Relaxed surfaces of MgHfBr6 (R-3)

Miller indices refer to the conventional cell with roughly a = 6.8 Å, c = 18.4 Å. A slab's termination, or an adsorbate's site, needn't be the most stable one. Unless it was free, the lattice is the bulk crystal's, which may come from another functional.

A (10-11) slab (36 Br, 6 Hf and 6 Mg atoms), relaxed in r2SCAN+rVV10:
48
Lattice="7.0989 0 0 -1.0286 11.6413 0 0 0 31.2638" pbc="T T F"
Br 6.786 2.664 8.016
Br 2.461 8.274 7.974
Br 2.452 0.014 8.67
Br 5.295 5.978 8.735
Br 4.795 10.603 9.201
Mg 0.293 0.825 9.605
Br 1.727 5.17 9.76
Hf 6.524 4.349 10.075
Hf 2.476 9.62 10.056
Br 4.414 2.741 10.643
Br 0.202 8.586 10.705
Br 3.757 7.918 11.52
Br 0.698 2.197 11.643
Br 2.325 11.179 12.237
Br 6.245 5.366 12.451
Mg 3.131 2.092 12.861
Mg 6.045 7.95 12.966
Br 2.768 4.723 13.425
Br 5.797 10.57 13.396
Br 5.327 2.151 14.344
Br 1.272 7.957 14.302
Br 1.74 1.483 15.149
Br 4.768 7.345 15.204
Hf 6.585 0.268 15.632
Hf 2.521 6.089 15.632
Br 0.274 4.833 16.06
Br 3.302 10.695 16.115
Br -0.285 10.027 16.92
Br 3.77 4.221 16.962
Br 2.274 7.455 17.839
Br 6.344 1.608 17.868
Mg 6.096 4.228 18.297
Mg 1.911 10.086 18.403
Br 5.896 6.812 18.812
Br 2.717 0.999 19.027
Br 4.344 9.981 19.621
Br 1.285 4.26 19.744
Br 4.84 3.592 20.559
Br 0.628 9.437 20.62
Hf 2.566 2.558 21.208
Hf 5.617 7.829 21.189
Br 3.315 7.008 21.503
Mg 4.749 11.353 21.659
Br 0.247 1.575 22.063
Br -0.253 6.199 22.529
Br 3.618 0.522 22.593
Br 5.355 9.513 23.248
Br 2.581 3.904 23.29

A (10-11) slab (18 Br, 3 Hf and 3 Mg atoms), relaxed in r2SCAN+rVV10 with the first 10 atoms held:
24
Lattice="6.5645 0 0 -3.2822 6.2945 0 0 0 30.3714" pbc="T T F"
Br 1.069 5.981 12.029
Br -1.075 3.143 12.921
Mg 3.282 1.712 13.416
Br 1.075 0.28 13.91
Br 2.214 3.737 14.803
Br 4.421 0.837 15.675
Hf 3.282 5.715 16.126
Br -1.139 4.297 16.577
Br 1.069 1.398 17.45
Br 2.208 4.855 18.343
Br 1.323 0.401 6.551
Mg 6.441 0.045 8.349
Br 1.018 4.857 8.434
Br 5.304 2.182 9.304
Br -2.18 5.467 10.441
Hf -0.026 4.023 10.684
Br 2.083 2.579 11.133
Mg 0.037 3.459 18.907
Br 4.33 1.984 19.153
Br -1.227 5.314 20.333
Br 1.011 2.297 21.066
Hf 3.393 1.097 21.286
Br 1.832 5.802 22.082
Br 3.867 2.72 23.088

A (01-12) slab (18 Br, 3 Hf and 3 Mg atoms), relaxed in r2SCAN+rVV10:
24
Lattice="6.5645 0 0 0 7.0989 0 0 0 29.3438" pbc="T T F"
Br 2.347 3.333 7.419
Br 5.491 2.21 9.011
Br 4.553 5.765 8.954
Hf 3.305 3.555 9.695
Mg 6.503 0.055 10.114
Br 2.231 1.273 10.512
Br 1.204 4.868 10.566
Br 4.307 3.801 12.176
Br 5.36 0.239 12.378
Br 2.108 6.335 13.836
Br 1.074 2.744 13.854
Hf 0 0.514 14.672
Mg 3.282 4.064 14.672
Br 4.456 1.793 15.508
Br 5.491 5.384 15.49
Br 1.205 0.79 16.966
Br 2.257 4.327 17.168
Br 5.36 3.259 18.777
Br 4.333 6.854 18.832
Mg 0.061 0.974 19.23
Hf 3.259 4.572 19.649
Br 1.073 5.918 20.333
Br 2.011 2.363 20.39
Br 4.218 4.794 21.924
